Relaxed structures: BaInAlTe4

In BaInAlTe4, a fraction x of the Ba atoms was replaced by Sr. Every composition used one cell of 14 atoms with 2 of these sites, and the atoms and the lattice relaxed.

BaInAlTe4 (P4/nbm), relaxed in HSE06 (VASP):
{"group": "P4/nbm", "origin": 2, "cell": {"a": 8.685, "c": 7.038}, "sites": [["Al", "2c", 0.25, 0.75, 0], ["Ba", "2a", 0.25, 0.25, 0], ["In", "2d", 0.25, 0.75, 0.5], ["Te", "8m", 0.0809, 0.5809, 0.2323]]}

BaInAlTe4 (P4/nbm), relaxed in PBEsol (VASP):
{"group": "P4/nbm", "origin": 2, "cell": {"a": 8.512, "c": 6.956}, "sites": [["Al", "2c", 0.25, 0.75, 0], ["Ba", "2a", 0.25, 0.25, 0], ["In", "2d", 0.25, 0.75, 0.5], ["Te", "8m", 0.0754, 0.5754, 0.2337]]}

BaSrIn2Al2Te8 (P422), relaxed in PBEsol (VASP):
{"group": "P422", "cell": {"a": 8.383, "c": 6.954}, "sites": [["Al", "2e", 0, 0.5, 0], ["Ba", "1c", 0.5, 0.5, 0], ["In", "2f", 0, 0.5, 0.5], ["Sr", "1a", 0, 0, 0], ["Te", "8p", 0.1732, 0.3183, 0.2329]]}

SrInAlTe4 (P4/nbm), relaxed in PBEsol (VASP):
{"group": "P4/nbm", "origin": 2, "cell": {"a": 8.255, "c": 6.957}, "sites": [["Al", "2c", 0.25, 0.75, 0], ["In", "2d", 0.25, 0.75, 0.5], ["Sr", "2a", 0.25, 0.25, 0], ["Te", "8m", 0.0698, 0.5698, 0.2322]]}
